Relaxed structures from a DFT study of the reaction O-H* + Hf(NEtMe)4 → O-Hf(NEtMe)3* + HNEtMe (first ligand exchange) on amorphous SiO2 with 4.1 OH per nm²

They can include metastable forms and reference structures, such as a clean host or a free molecule. Learned potentials proposed many of the starting structures, and made any amorphous part.

A slab (C12H44HfN4O60Si29), relaxed in r2SCAN+rVV10 with the first 34 atoms held:
150
Lattice="12.0481 0 0 -0.1842 12.0409 0 0 0 32.5" pbc="T T F"
H 6.495 8.504 6
H 1.397 2.37 6.221
H 5.891 4.253 6.189
H 11.44 11.547 6.236
O 0.269 11.591 6.618
O 0.771 2.226 6.933
O 8.161 3.645 7.092
H 10.633 4.226 7.212
Si 6.606 3.958 7.436
Si 6.571 8.685 7.449
Si 0.771 0.764 7.654
O 7.192 10.182 7.744
H 2.94 4.14 7.884
Si 9.444 3.98 8.027
O 5.941 2.668 8.148
O 7.549 7.546 8.092
O 5.076 8.57 8.086
O 2.237 0.405 8.21
O 6.488 5.182 8.481
O 9.145 0.083 8.704
O 11.695 0.874 8.784
O 9.067 5.368 8.81
O 3.884 10.753 8.875
O 9.703 2.679 8.951
Si 7.654 6.183 8.968
Si 7.948 10.878 9.001
Si 3.326 0.06 9.347
Si 10.2 1.178 9.301
Si 4.285 9.267 9.312
O 8.806 9.659 9.647
O 2.968 8.441 9.835
O 6.863 11.426 10.101
O 5.329 9.28 10.562
O 2.308 11.819 10.685
Si 3.011 4.29 9.327
O 2.999 5.885 9.462
O 4.471 1.164 9.661
Si 5.363 2.516 9.667
O 4.382 3.748 9.989
O 1.802 3.566 10.131
O 7.32 6.422 10.535
Si 2.846 7.02 10.569
O 6.532 2.627 10.799
O 10.351 1.098 10.904
Si 9.197 9.475 11.217
O 1.397 6.8 11.27
O 10.681 9.998 11.514
O 11.733 3.283 11.554
O 4.131 7.025 11.572
Si 1.303 3.306 11.653
O 8.997 7.963 11.717
Si 7.102 11.491 11.704
O 9.044 3.182 11.773
Si 10.455 2.368 11.915
Si 4.959 8.397 11.91
O 7.951 0.865 12.047
Si 7.608 2.442 12
Si 7.655 7.081 11.965
Si 2.01 0.274 12.145
O 8.179 10.365 12.104
O 1.941 1.908 12.209
O 0.338 11.771 12.393
O 6.403 7.988 12.496
O 1.729 4.578 12.597
Si 1.195 6.117 12.733
O 5.859 11.305 12.72
O 3.965 9.252 12.848
Si 11.413 10.575 12.834
O 7.956 6.039 13.156
O 2.773 11.621 13.268
O 10.724 1.837 13.408
O 11.745 6.097 13.367
O 0.193 9.31 13.407
O 7.117 2.785 13.505
O 1.972 7.184 13.695
O 10.34 11.238 13.885
H 4.886 4.588 14.041
Si 3.371 10.272 13.957
H 3.532 2.718 14.254
Si 1.173 8.445 14.376
H 8.01 10.399 14.449
Si 5.95 11.271 14.372
Si 10.286 0.717 14.48
Si 8.287 6.402 14.716
O 8.732 0.991 14.823
Si 7.346 1.864 14.843
O 9.746 7.132 14.766
O 6.203 0.737 14.911
Si 11.24 6.554 14.864
O 2.281 9.498 14.882
O 7.146 10.278 14.86
O 4.577 10.664 14.94
H 1.197 2.719 14.95
H 3.732 5.558 14.972
C 4.598 4.883 15.065
H 1.815 4.359 15.25
H 7.065 8.262 15.175
C 3.348 2.839 15.334
O 7.168 7.325 15.399
O 0.187 7.716 15.442
C 1.901 3.308 15.546
O 8.431 5.008 15.548
H 5.414 5.484 15.474
O 11.234 0.955 15.768
H 3.457 1.839 15.772
N 4.346 3.729 15.899
H 9.323 4.879 15.916
O 11.159 5.274 15.867
H 7.595 3.707 16.045
H 11.916 4.688 15.985
O 7.235 2.791 16.157
H 11.136 0.398 16.542
H 1.628 3.214 16.599
H 5.246 6.542 17.337
H 3.843 11.798 17.454
H 6.192 11.536 17.618
Hf 5.279 3.292 17.679
H 2.64 5.076 17.695
H 7.399 0.915 17.768
N 5.366 1.277 18.074
H 7.645 6.416 18.145
C 6.528 0.417 18.207
C 4.128 0.532 18.23
H 3.268 1.202 18.155
H 8.916 4.353 18.253
N 6.798 4.518 18.38
C 5.523 6.655 18.388
H 8.063 2.837 18.585
H 5.635 7.724 18.58
C 2.613 4.681 18.712
C 6.82 5.932 18.698
C 8.05 3.912 18.781
N 3.712 3.769 18.923
H 1.636 4.188 18.865
H 4.709 6.277 19.005
H 4.055 0.029 19.205
H 2.632 5.545 19.393
C 6.861 0.037 19.649
H 7.546 11.416 19.687
H 7.058 6.072 19.768
H 8.242 4.05 19.857
H 5.846 11.558 20.128
H 7.082 0.932 20.235
H 4.414 2.403 20.333
C 3.768 3.288 20.299
H 2.767 2.951 20.616
H 5.315 4.608 21.031
C 4.299 4.313 21.302
H 3.681 5.212 21.33
H 4.318 3.893 22.31

A slab (C12H44HfN4O60Si29), relaxed in r2SCAN+rVV10 with the first 34 atoms held:
150
Lattice="12.0481 0 0 -0.1842 12.0409 0 0 0 32.5" pbc="T T F"
H 6.495 8.504 6
H 1.397 2.37 6.221
H 5.891 4.253 6.189
H 11.44 11.547 6.236
O 0.269 11.591 6.618
O 0.771 2.226 6.933
O 8.161 3.645 7.092
H 10.633 4.226 7.212
Si 6.606 3.958 7.436
Si 6.571 8.685 7.449
Si 0.771 0.764 7.654
O 7.192 10.182 7.744
H 2.94 4.14 7.884
Si 9.444 3.98 8.027
O 5.941 2.668 8.148
O 7.549 7.546 8.092
O 5.076 8.57 8.086
O 2.237 0.405 8.21
O 6.488 5.182 8.481
O 9.145 0.083 8.704
O 11.695 0.874 8.784
O 9.067 5.368 8.81
O 3.884 10.753 8.875
O 9.703 2.679 8.951
Si 7.654 6.183 8.968
Si 7.948 10.878 9.001
Si 3.326 0.06 9.347
Si 10.2 1.178 9.301
Si 4.285 9.267 9.312
O 8.806 9.659 9.647
O 2.968 8.441 9.835
O 6.863 11.426 10.101
O 5.329 9.28 10.562
O 2.308 11.819 10.685
Si 3.016 4.293 9.33
O 3.012 5.889 9.46
O 4.469 1.164 9.66
Si 5.365 2.513 9.666
O 4.386 3.746 9.99
O 1.808 3.585 10.149
O 7.309 6.432 10.527
Si 2.847 7.019 10.57
O 6.535 2.61 10.795
O 10.349 1.099 10.903
Si 9.192 9.476 11.219
O 1.402 6.792 11.27
O 11.73 3.28 11.546
O 10.666 10.021 11.522
O 4.134 7.024 11.575
Si 1.298 3.318 11.666
O 9 7.96 11.713
Si 7.102 11.49 11.706
O 9.037 3.179 11.775
Si 10.451 2.369 11.915
Si 4.965 8.395 11.909
Si 7.605 2.431 12.003
Si 7.66 7.077 11.959
Si 2.005 0.286 12.137
O 7.964 0.857 12.053
O 8.163 10.351 12.107
O 1.951 1.921 12.22
O 0.325 11.805 12.388
O 6.405 7.977 12.506
O 1.7 4.586 12.627
Si 1.17 6.132 12.741
O 5.857 11.316 12.722
O 3.971 9.249 12.848
Si 11.4 10.609 12.836
O 7.958 6.002 13.116
O 11.716 6.153 13.347
O 2.76 11.618 13.26
O 10.721 1.846 13.409
O 0.204 9.354 13.396
O 7.091 2.772 13.495
O 1.958 7.199 13.699
Si 3.367 10.271 13.947
O 10.345 11.278 13.899
H 3.918 3.009 14.099
H 4.35 5.457 14.06
Si 1.154 8.465 14.37
Si 5.954 11.277 14.373
Si 10.274 0.753 14.51
H 8 10.364 14.489
Si 8.323 6.28 14.685
O 9.717 7.116 14.746
H 5.68 4.618 14.839
O 6.219 0.734 14.93
O 8.736 1.06 14.874
Si 7.33 1.908 14.883
C 4.62 4.862 14.934
Si 11.23 6.564 14.874
O 2.279 9.505 14.882
O 7.122 10.26 14.875
O 4.567 10.68 14.93
C 3.77 3.607 15.015
H 2.705 3.892 15.017
H 6.989 8.037 15.203
H 3.179 1.045 15.399
O 7.152 7.114 15.44
O 0.153 7.761 15.431
O 8.605 4.917 15.485
H 7.989 4.138 15.667
H 4.474 5.5 15.813
H 0.017 0.901 15.864
O 11.107 0.941 15.883
H 10.53 4.8 15.945
O 11.351 5.312 15.885
O 7.175 2.924 16.1
N 4.046 2.801 16.189
C 3.116 1.696 16.282
H 2.077 2.065 16.359
H 6.92 5.322 16.918
H 3.316 1.082 17.162
H 4.626 11.139 17.345
Hf 5.536 3.023 17.549
H 7.554 12.032 17.645
N 6.636 5.066 17.863
H 4.893 6.227 17.897
H 8.239 1.64 17.981
H 2.89 4.421 17.958
H 6.389 7.153 17.954
H 8.477 4.08 18.085
C 7.583 0.841 18.325
H 5.997 10.503 18.255
C 5.035 11.01 18.347
N 6.196 1.28 18.372
C 5.885 6.266 18.35
C 7.897 4.842 18.603
H 8.495 5.756 18.66
H 1.753 2.357 18.876
H 4.366 10.352 18.908
C 3.003 4.123 19.005
C 5.349 0.313 19.058
N 4.271 3.419 19.15
H 4.355 0.752 19.178
H 0.862 3.859 19.163
H 7.926 0.53 19.323
C 1.773 3.31 19.41
H 7.675 4.498 19.613
H 3.016 5.053 19.601
C 5.762 6.359 19.854
H 5.739 0.144 20.076
H 5.104 7.194 20.099
H 5.331 5.452 20.27
H 6.722 6.549 20.334
H 1.756 3.1 20.481
C 4.528 3.072 20.536
H 5.553 2.716 20.658
H 3.866 2.277 20.904
H 4.382 3.93 21.212

A slab (C12H44HfN4O60Si29), relaxed in r2SCAN+rVV10 with the first 34 atoms held:
150
Lattice="12.0481 0 0 -0.1842 12.0409 0 0 0 32.5" pbc="T T F"
H 6.495 8.504 6
H 1.397 2.37 6.221
H 5.891 4.253 6.189
H 11.44 11.547 6.236
O 0.269 11.591 6.618
O 0.771 2.226 6.933
O 8.161 3.645 7.092
H 10.633 4.226 7.212
Si 6.606 3.958 7.436
Si 6.571 8.685 7.449
Si 0.771 0.764 7.654
O 7.192 10.182 7.744
H 2.94 4.14 7.884
Si 9.444 3.98 8.027
O 5.941 2.668 8.148
O 7.549 7.546 8.092
O 5.076 8.57 8.086
O 2.237 0.405 8.21
O 6.488 5.182 8.481
O 9.145 0.083 8.704
O 11.695 0.874 8.784
O 9.067 5.368 8.81
O 3.884 10.753 8.875
O 9.703 2.679 8.951
Si 7.654 6.183 8.968
Si 7.948 10.878 9.001
Si 3.326 0.06 9.347
Si 10.2 1.178 9.301
Si 4.285 9.267 9.312
O 8.806 9.659 9.647
O 2.968 8.441 9.835
O 6.863 11.426 10.101
O 5.329 9.28 10.562
O 2.308 11.819 10.685
Si 3.016 4.292 9.33
O 3.01 5.889 9.46
O 4.47 1.164 9.66
Si 5.365 2.513 9.666
O 4.386 3.746 9.99
O 1.81 3.582 10.152
O 7.31 6.43 10.529
Si 2.848 7.019 10.571
O 6.538 2.613 10.791
O 10.349 1.098 10.903
Si 9.194 9.475 11.218
O 1.404 6.791 11.273
O 11.733 3.275 11.549
O 10.67 10.014 11.521
O 4.136 7.025 11.574
Si 1.3 3.314 11.669
O 9 7.96 11.712
Si 7.103 11.489 11.706
O 9.04 3.177 11.782
Si 10.453 2.365 11.918
Si 4.965 8.396 11.909
O 7.962 0.857 12.048
Si 7.605 2.431 12.001
Si 7.658 7.08 11.959
Si 2.006 0.283 12.138
O 8.167 10.354 12.107
O 1.955 1.918 12.226
O 0.326 11.802 12.385
O 6.406 7.983 12.505
O 1.7 4.582 12.631
Si 1.173 6.129 12.744
O 5.859 11.313 12.724
Si 11.406 10.603 12.835
O 3.974 9.247 12.853
O 7.949 6.014 13.128
O 2.759 11.609 13.257
O 10.727 1.838 13.411
O 11.719 6.152 13.35
O 0.214 9.35 13.393
O 7.081 2.77 13.491
O 1.963 7.194 13.702
O 10.351 11.268 13.9
Si 3.369 10.267 13.953
H 3.862 3.357 14.087
H 4.364 5.79 14.426
Si 1.16 8.461 14.373
Si 5.955 11.273 14.375
Si 10.272 0.742 14.507
H 7.998 10.357 14.477
Si 8.317 6.309 14.693
O 9.722 7.13 14.742
O 6.22 0.728 14.935
O 8.73 1.044 14.852
Si 7.331 1.902 14.874
H 5.71 4.782 14.939
Si 11.23 6.567 14.875
O 2.283 9.5 14.888
O 7.124 10.255 14.874
O 4.569 10.677 14.937
H 3.306 1.192 15.084
C 3.786 3.808 15.09
H 2.729 4.105 15.205
C 4.671 5.04 15.157
H 7.018 8.089 15.221
O 0.157 7.76 15.433
O 8.592 4.945 15.495
O 7.166 7.162 15.454
H 7.992 4.148 15.643
H 0.001 0.91 15.878
O 11.09 0.932 15.889
H 10.519 4.809 15.948
O 11.342 5.317 15.888
C 3.261 1.688 16.061
N 4.134 2.837 16.105
O 7.209 2.915 16.095
H 4.614 5.522 16.142
H 2.21 1.98 16.242
H 3.54 0.952 16.818
H 7.106 5.252 17.07
Hf 5.557 3.074 17.53
H 4.487 11.158 17.504
H 7.253 11.888 17.623
H 2.51 3.788 17.686
H 8.131 1.439 17.89
H 8.623 3.715 17.915
N 6.923 4.942 18.025
H 6.732 7.042 18.148
C 7.413 0.722 18.287
N 6.084 1.309 18.391
C 8.25 4.525 18.537
H 8.971 5.346 18.505
C 4.796 11.101 18.549
H 5.292 6.124 18.606
H 5.711 10.509 18.593
C 2.739 3.845 18.749
C 6.378 6.168 18.703
N 4.154 3.599 18.971
C 5.176 0.453 19.145
H 2.415 4.832 19.103
H 4.026 10.561 19.106
H 4.207 0.957 19.208
H 7.774 0.396 19.273
H 2.117 3.1 19.274
H 8.155 4.17 19.561
H 5.543 0.345 20.18
C 6.764 6.305 20.163
H 7.831 6.49 20.287
C 4.452 3.514 20.394
H 5.537 3.403 20.516
H 6.232 7.158 20.585
H 6.493 5.427 20.747
H 4.013 2.592 20.814
H 4.211 5.644 20.796
C 3.953 4.684 21.244
H 2.87 4.653 21.359
H 4.392 4.642 22.243

A slab (C12H44HfN4O60Si29), relaxed in r2SCAN+rVV10 with the first 34 atoms held:
150
Lattice="12.0481 0 0 -0.1842 12.0409 0 0 0 32.5" pbc="T T F"
H 6.495 8.504 6
H 1.397 2.37 6.221
H 5.891 4.253 6.189
H 11.44 11.547 6.236
O 0.269 11.59 6.618
O 0.771 2.226 6.933
O 8.161 3.645 7.092
H 10.634 4.226 7.212
Si 6.606 3.958 7.436
Si 6.571 8.685 7.449
Si 0.771 0.764 7.654
O 7.192 10.182 7.744
H 2.94 4.14 7.884
Si 9.444 3.98 8.027
O 5.941 2.668 8.148
O 7.549 7.546 8.092
O 5.076 8.57 8.086
O 2.237 0.405 8.21
O 6.488 5.182 8.481
O 9.145 0.083 8.704
O 11.695 0.874 8.784
O 9.067 5.368 8.81
O 3.884 10.753 8.875
O 9.703 2.679 8.951
Si 7.654 6.183 8.968
Si 7.948 10.878 9
Si 3.326 0.06 9.346
Si 10.2 1.178 9.301
Si 4.285 9.267 9.312
O 8.806 9.659 9.647
O 2.968 8.441 9.835
O 6.863 11.426 10.101
O 5.329 9.28 10.562
O 2.308 11.819 10.685
Si 3.011 4.285 9.33
O 2.992 5.88 9.47
O 4.473 1.162 9.661
Si 5.368 2.513 9.669
O 4.383 3.743 9.992
O 1.8 3.558 10.134
O 7.322 6.416 10.536
Si 2.836 7.021 10.57
O 6.543 2.615 10.797
O 10.36 1.098 10.905
Si 9.201 9.467 11.21
O 1.381 6.806 11.263
O 10.69 9.991 11.477
O 11.741 3.269 11.593
O 4.123 7.025 11.574
Si 1.311 3.309 11.661
O 9.004 7.955 11.712
Si 7.111 11.485 11.703
O 9.054 3.168 11.798
Si 10.463 2.346 11.946
Si 4.96 8.392 11.906
O 7.97 0.853 12.047
Si 7.615 2.428 12.005
Si 7.66 7.076 11.967
Si 2.012 0.281 12.144
O 8.174 10.347 12.097
O 1.963 1.917 12.226
O 0.336 11.786 12.387
O 6.403 7.981 12.492
O 1.743 4.597 12.586
Si 1.185 6.131 12.733
O 5.867 11.317 12.723
O 3.971 9.257 12.841
Si 11.402 10.585 12.802
O 7.957 6.043 13.167
O 2.778 11.63 13.269
O 10.726 1.806 13.439
O 11.755 6.091 13.404
O 0.199 9.332 13.381
O 7.099 2.761 13.501
O 1.97 7.216 13.673
O 10.289 11.223 13.811
Si 3.38 10.276 13.948
Si 1.165 8.472 14.358
H 8.025 10.384 14.448
Si 5.964 11.269 14.372
Si 10.281 0.665 14.506
H 0.696 3.573 14.618
Si 8.295 6.429 14.722
O 9.752 7.159 14.749
O 6.219 0.723 14.946
O 8.743 1.023 14.863
Si 7.346 1.877 14.866
Si 11.243 6.567 14.903
O 2.286 9.508 14.874
O 7.156 10.269 14.853
O 4.587 10.66 14.935
H 2.335 2.999 14.998
H 7.059 8.279 15.152
C 1.329 3.149 15.405
O 7.163 7.348 15.396
O 0.189 7.759 15.439
H 2.018 5.672 15.514
H 0.908 2.157 15.62
O 8.434 5.06 15.598
O 11.228 0.603 15.792
H 9.342 4.939 15.935
O 11.175 5.338 15.943
H 7.512 3.723 16.037
O 7.161 2.815 16.15
H 3.291 4.728 16.244
H -0.052 4.824 16.295
C 2.279 5.12 16.426
H 2.55 11.629 16.445
H 4.042 1.68 16.478
H 11.185 1.132 16.639
N 1.343 4.008 16.603
H 10.089 3.07 16.689
H 2.964 6.908 17.399
C 3.733 1.812 17.523
H 0.27 11.318 17.462
C 2.388 11.757 17.524
H 9.15 1.922 17.619
C 2.29 6.074 17.602
C 9.937 2.681 17.702
H 3.659 2.896 17.707
H 1.305 9.91 17.674
N 2.473 1.132 17.822
H 1.292 6.481 17.784
C 1.176 10.957 17.952
H 3.29 11.35 18.007
N 11.182 2.036 18.129
Hf 1.13 2.6 18.125
H 4.549 1.446 18.159
H 8.459 4.133 18.316
H 10.126 4.672 18.541
H 2.628 5.57 18.509
C 9.46 3.81 18.608
H 10.455 0.176 18.868
H 1.038 11.003 19.035
C 10.957 1.087 19.22
H 0.029 4.764 19.565
H 11.91 0.77 19.665
H 9.414 3.491 19.651
N 1.625 3.462 19.883
H 10.357 1.52 20.029
H 3.428 2.487 20.303
C 0.732 4.506 20.368
H 1.309 5.424 20.562
C 2.757 3.219 20.754
H 3.327 4.143 20.93
H 11.4 3.228 21.437
C 11.983 4.134 21.614
H 2.458 2.827 21.734
H 11.296 4.939 21.883
H 0.587 3.955 22.469

A slab (H12O60Si29), relaxed in r2SCAN+rVV10 with the first 34 atoms held:
101
Lattice="12.0481 0 0 -0.1842 12.0409 0 0 0 32.5" pbc="T T F"
H 6.495 8.504 6
H 1.397 2.37 6.221
H 5.891 4.253 6.189
H 11.44 11.547 6.236
O 0.269 11.59 6.618
O 0.771 2.226 6.933
O 8.161 3.645 7.092
H 10.634 4.226 7.212
Si 6.606 3.958 7.436
Si 6.571 8.685 7.449
Si 0.771 0.764 7.654
O 7.192 10.182 7.744
H 2.94 4.14 7.884
Si 9.444 3.98 8.027
O 5.941 2.668 8.148
O 7.549 7.546 8.092
O 5.076 8.57 8.086
O 2.237 0.405 8.21
O 6.488 5.182 8.481
O 9.145 0.083 8.704
O 11.695 0.874 8.784
O 9.067 5.368 8.81
O 3.884 10.753 8.875
O 9.703 2.679 8.951
Si 7.654 6.183 8.968
Si 7.948 10.878 9
Si 3.326 0.06 9.346
Si 10.2 1.178 9.301
Si 4.285 9.267 9.312
O 8.806 9.659 9.647
O 2.968 8.441 9.835
O 6.863 11.426 10.101
O 5.329 9.28 10.562
O 2.308 11.819 10.685
Si 3.017 4.295 9.329
O 3.016 5.892 9.455
O 4.471 1.165 9.66
Si 5.367 2.515 9.671
O 4.386 3.747 9.988
O 1.809 3.597 10.158
O 7.322 6.419 10.536
Si 2.854 7.019 10.569
O 6.529 2.623 10.812
O 10.353 1.095 10.902
Si 9.197 9.472 11.214
O 1.41 6.781 11.275
O 11.73 3.278 11.55
O 10.684 9.994 11.497
O 4.136 7.027 11.575
Si 1.298 3.309 11.67
O 9.002 7.959 11.715
Si 7.108 11.491 11.705
O 9.043 3.18 11.776
Si 10.452 2.363 11.914
Si 4.961 8.401 11.91
O 7.967 0.861 12.033
Si 7.61 2.434 12.012
Si 7.656 7.082 11.966
Si 2.012 0.28 12.142
O 8.18 10.361 12.103
O 1.947 1.914 12.218
O 0.336 11.779 12.373
O 6.408 7.998 12.489
O 1.688 4.569 12.652
Si 1.18 6.12 12.742
O 5.865 11.323 12.725
O 3.964 9.254 12.847
Si 11.429 10.569 12.809
O 7.94 6.052 13.171
O 11.714 6.142 13.344
O 2.766 11.621 13.268
O 10.727 1.827 13.404
O 0.23 9.308 13.359
O 7.137 2.755 13.525
O 1.965 7.169 13.715
O 10.369 11.214 13.879
Si 3.371 10.275 13.956
Si 1.174 8.451 14.366
Si 5.954 11.276 14.378
Si 10.308 0.693 14.468
H 8.012 10.405 14.476
Si 8.234 6.462 14.731
O 8.75 0.925 14.807
Si 11.195 6.605 14.833
O 9.703 7.184 14.758
Si 7.392 1.846 14.877
O 2.281 9.498 14.882
O 7.136 10.259 14.853
O 4.575 10.672 14.937
O 6.231 0.726 14.952
H 7.027 8.342 15.132
O 7.11 7.406 15.367
O 0.151 7.755 15.422
O 8.342 5.112 15.633
O 11.268 0.942 15.748
O 11.111 5.314 15.83
H 11.837 4.691 15.896
H 9.248 4.928 15.93
H 7.543 3.696 16.069
O 7.33 2.75 16.187
H 11.177 0.379 16.518

A slab (C9H35HfN3O60Si29), relaxed in r2SCAN+rVV10 with the first 34 atoms held:
137
Lattice="12.0481 0 0 -0.1842 12.0409 0 0 0 32.5" pbc="T T F"
H 6.495 8.504 6
H 1.397 2.37 6.221
H 5.891 4.253 6.189
H 11.44 11.547 6.236
O 0.269 11.591 6.618
O 0.771 2.226 6.933
O 8.161 3.645 7.092
H 10.633 4.226 7.212
Si 6.606 3.958 7.436
Si 6.571 8.685 7.449
Si 0.771 0.764 7.654
O 7.192 10.182 7.744
H 2.94 4.14 7.884
Si 9.444 3.98 8.027
O 5.941 2.668 8.148
O 7.549 7.546 8.092
O 5.076 8.57 8.086
O 2.237 0.405 8.21
O 6.488 5.182 8.481
O 9.145 0.083 8.704
O 11.695 0.874 8.784
O 9.067 5.368 8.81
O 3.884 10.753 8.875
O 9.703 2.679 8.951
Si 7.654 6.183 8.968
Si 7.948 10.878 9.001
Si 3.326 0.06 9.347
Si 10.2 1.178 9.301
Si 4.285 9.267 9.312
O 8.806 9.659 9.647
O 2.968 8.441 9.835
O 6.863 11.426 10.101
O 5.329 9.28 10.562
O 2.308 11.819 10.685
Si 3.023 4.297 9.324
O 3.028 5.893 9.447
O 4.469 1.164 9.659
Si 5.364 2.513 9.666
O 4.387 3.747 9.99
O 1.811 3.591 10.136
O 7.318 6.415 10.536
Si 2.851 7.016 10.562
O 6.525 2.609 10.804
O 10.342 1.096 10.901
O 1.4 6.772 11.247
Si 9.186 9.477 11.225
O 11.719 3.288 11.501
Si 1.284 3.309 11.642
O 4.13 7.025 11.573
O 10.655 10.014 11.568
O 9.028 3.191 11.746
O 8.996 7.959 11.708
Si 7.097 11.496 11.705
Si 10.442 2.383 11.891
Si 4.961 8.395 11.908
Si 7.605 2.438 12.003
Si 7.656 7.078 11.965
Si 1.993 0.271 12.138
O 7.958 0.862 12.06
O 8.153 10.355 12.108
O 1.925 1.908 12.196
O 0.325 11.771 12.394
O 6.404 7.989 12.491
O 1.682 4.567 12.623
Si 1.164 6.119 12.718
O 5.844 11.332 12.717
O 3.974 9.25 12.854
Si 11.389 10.602 12.885
O 7.944 6.05 13.171
O 11.707 6.138 13.321
O 2.749 11.605 13.266
O 10.719 1.882 13.384
O 7.121 2.787 13.506
O 0.156 9.334 13.477
O 1.95 7.189 13.672
O 10.36 11.308 13.949
Si 3.361 10.261 13.956
H 3.731 3.955 14.246
Si 1.149 8.428 14.392
Si 5.946 11.29 14.365
Si 10.34 0.806 14.529
H 8.02 10.45 14.518
H 3.037 1.662 14.686
Si 8.265 6.457 14.727
O 9.737 7.161 14.744
H 1.648 2.729 14.841
Si 11.212 6.514 14.848
O 6.243 0.742 14.933
O 8.782 1.079 14.89
Si 7.366 1.903 14.874
O 2.284 9.47 14.886
O 7.13 10.284 14.854
O 4.563 10.695 14.934
H 7.048 8.331 15.121
C 2.607 2.455 15.311
C 3.537 3.663 15.28
O 7.145 7.402 15.378
O 0.189 7.652 15.456
O 8.369 5.105 15.633
H 4.498 3.434 15.744
O 11.085 5.18 15.731
O 11.293 1.061 15.783
H 3.101 4.522 15.793
H 9.308 4.904 15.826
H 7.47 3.753 16.056
O 7.152 2.831 16.159
H 11.61 4.632 16.429
H 3.993 0.606 16.641
N 2.335 1.917 16.644
H 11.528 10.823 17.012
H 1.246 11.014 16.994
H 9.591 2.895 17.093
Hf 0.415 1.822 17.198
C 3.512 1.352 17.286
H 4.264 2.115 17.514
C 0.397 10.639 17.576
H 1.965 4.587 17.686
H 0.519 9.56 17.666
N 0.005 3.817 17.756
H 0.716 5.792 18.067
H 3.225 0.87 18.221
C 9.768 2.97 18.168
C 1.032 4.751 18.222
H 10.398 5.029 18.258
H 10.072 1.981 18.534
C 10.8 4.034 18.495
H 8.806 3.194 18.629
N 0.468 0.7 18.871
C 0.348 11.291 18.948
H 1.23 4.628 19.296
H 11.535 10.904 19.514
H 1.245 11.004 19.52
H 11.005 4.036 19.576
H 0.504 2.406 20.108
C 0.496 1.315 20.185
H 1.393 1.018 20.745
H 11.669 1.031 20.787

A slab (C9H35HfN3O60Si29), relaxed in r2SCAN+rVV10 with the first 34 atoms held:
137
Lattice="12.0481 0 0 -0.1842 12.0409 0 0 0 32.5" pbc="T T F"
H 6.495 8.504 6
H 1.397 2.37 6.221
H 5.891 4.253 6.189
H 11.44 11.547 6.236
O 0.269 11.591 6.618
O 0.771 2.226 6.933
O 8.161 3.645 7.092
H 10.633 4.226 7.212
Si 6.606 3.958 7.436
Si 6.571 8.685 7.449
Si 0.771 0.764 7.654
O 7.192 10.182 7.744
H 2.94 4.14 7.884
Si 9.444 3.98 8.027
O 5.941 2.668 8.148
O 7.549 7.546 8.092
O 5.076 8.57 8.086
O 2.237 0.405 8.21
O 6.488 5.182 8.481
O 9.145 0.083 8.704
O 11.695 0.874 8.784
O 9.067 5.368 8.81
O 3.884 10.753 8.875
O 9.703 2.679 8.951
Si 7.654 6.183 8.968
Si 7.948 10.878 9.001
Si 3.326 0.06 9.347
Si 10.2 1.178 9.301
Si 4.285 9.267 9.312
O 8.806 9.659 9.647
O 2.968 8.441 9.835
O 6.863 11.426 10.101
O 5.329 9.28 10.562
O 2.308 11.819 10.685
Si 3.015 4.286 9.326
O 2.991 5.88 9.467
O 4.468 1.166 9.66
Si 5.365 2.515 9.668
O 4.387 3.751 9.987
O 1.811 3.544 10.122
O 7.319 6.413 10.537
Si 2.839 7.02 10.568
O 6.524 2.616 10.809
O 10.348 1.096 10.9
Si 9.188 9.472 11.221
O 1.384 6.804 11.26
O 11.725 3.284 11.522
O 10.667 9.996 11.54
Si 1.293 3.298 11.638
O 4.123 7.027 11.573
O 8.994 7.957 11.71
Si 7.102 11.494 11.707
O 9.033 3.189 11.753
Si 10.445 2.376 11.898
Si 4.959 8.394 11.907
O 7.965 0.863 12.044
Si 7.608 2.436 12.006
Si 7.655 7.074 11.967
Si 2 0.269 12.142
O 8.162 10.356 12.105
O 1.927 1.906 12.224
O 0.333 11.76 12.387
O 6.401 7.983 12.491
O 1.714 4.575 12.58
Si 1.172 6.115 12.718
O 5.856 11.338 12.729
O 3.975 9.256 12.849
Si 11.404 10.576 12.857
O 7.948 6.047 13.173
O 2.755 11.614 13.275
O 10.714 1.855 13.387
O 11.729 6.093 13.354
O 0.183 9.31 13.438
O 7.131 2.77 13.515
O 1.965 7.169 13.684
O 10.365 11.263 13.919
Si 3.368 10.266 13.956
Si 1.163 8.422 14.381
Si 5.948 11.294 14.38
Si 10.326 0.752 14.504
H 8.023 10.463 14.552
Si 8.274 6.453 14.729
O 9.747 7.156 14.745
O 8.765 1 14.851
Si 7.383 1.879 14.877
Si 11.221 6.514 14.868
O 2.289 9.468 14.88
O 7.129 10.284 14.868
O 4.565 10.689 14.94
O 6.232 0.744 14.957
H 1.529 2.803 14.978
H 1.846 4.527 15.091
H 7.061 8.332 15.123
O 7.157 7.402 15.378
O 0.195 7.667 15.45
O 8.382 5.103 15.634
C 1.854 3.595 15.666
O 11.263 0.987 15.771
O 11.094 5.23 15.832
H 2.897 3.398 15.945
H 9.31 4.927 15.89
H 7.541 3.737 16.049
O 7.254 2.806 16.172
H 11.812 4.58 16.18
H 0.215 10.775 16.436
N 0.964 3.685 16.831
H 2.619 10.855 17.135
Hf 0.317 1.732 17.232
H 1.478 5.69 17.173
H 4.007 0.971 17.255
C 0.509 10.583 17.471
H 9.866 2.707 17.615
H 0.571 9.503 17.601
N 1.955 0.654 17.694
C 1.427 4.745 17.735
C 1.836 11.244 17.799
C 3.241 1.268 17.985
H 3.171 2.359 17.968
H 9 0.404 18.063
H 2.458 4.535 18.058
H 11.757 10.949 18.125
H 7.837 1.668 18.475
C 9.898 2.284 18.633
H 11.55 5.136 18.629
C 8.8 1.234 18.745
H 2.138 10.974 18.824
N 11.247 1.778 18.888
C 0.527 4.928 18.941
H 3.6 0.977 18.981
H 9.689 3.128 19.308
H 0.876 5.768 19.543
H 0.513 4.035 19.568
H 8.729 0.839 19.759
C 11.479 1.36 20.252
H 0.474 1.062 20.374
H 10.852 0.51 20.546
H 11.273 2.179 20.956
